Relaxed surfaces of AlZr3N2 (P63/mmc)

Miller indices refer to the conventional cell with roughly a = 3.2 Å, c = 19.8 Å. A slab's termination, or an adsorbate's site, needn't be the most stable one. Unless it was free, the lattice is the bulk crystal's, which may come from another functional.

A (0001) slab with Zr beyond the crystal's formula (Al2N4Zr7), relaxed in r2SCAN:
13
Lattice="3.2266 0 0 -1.6133 2.7943 0 0 0 34.8191" pbc="T T F"
Zr 0 0 7.585
N 1.613 0.931 8.843
Zr 0 1.863 10.111
Al 0 0 12.458
Zr 0 1.863 14.755
N 1.613 0.931 16.104
Zr 0 0 17.41
N 0 1.863 18.715
Zr 1.613 0.931 20.064
Al 0 0 22.361
Zr 1.613 0.931 24.708
N 0 1.863 25.976
Zr 0 0 27.234

A (0001) slab with N2Zr3 beyond the crystal's formula (Al2N6Zr9), relaxed in r2SCAN:
17
Lattice="3.2266 0 0 -1.6133 2.7943 0 0 0 40.1146" pbc="T T F"
Zr 1.613 0.931 7.51
N 0 1.863 8.854
Zr 0 0 10.141
N 1.613 0.931 11.455
Zr 0 1.863 12.797
Al 0 0 15.1
Zr 0 1.863 17.411
N 1.613 0.931 18.749
Zr 0 0 20.057
N 0 1.863 21.365
Zr 1.613 0.931 22.703
Al 0 0 25.014
Zr 1.613 0.931 27.317
N 0 1.863 28.659
Zr 0 0 29.974
N 1.613 0.931 31.261
Zr 0 1.863 32.604

A (0001) slab with Al beyond the crystal's formula (Al3N4Zr6), relaxed in r2SCAN:
13
Lattice="3.2266 0 0 -1.6133 2.7943 0 0 0 34.8191" pbc="T T F"
Al 0 0 7.55
Zr 1.613 0.931 9.788
N 0 1.863 11.152
Zr 0 0 12.466
N 1.613 0.931 13.756
Zr 0 1.863 15.094
Al 0 0 17.41
Zr 0 1.863 19.725
N 1.613 0.931 21.063
Zr 0 0 22.353
N 0 1.863 23.667
Zr 1.613 0.931 25.031
Al 0 0 27.269
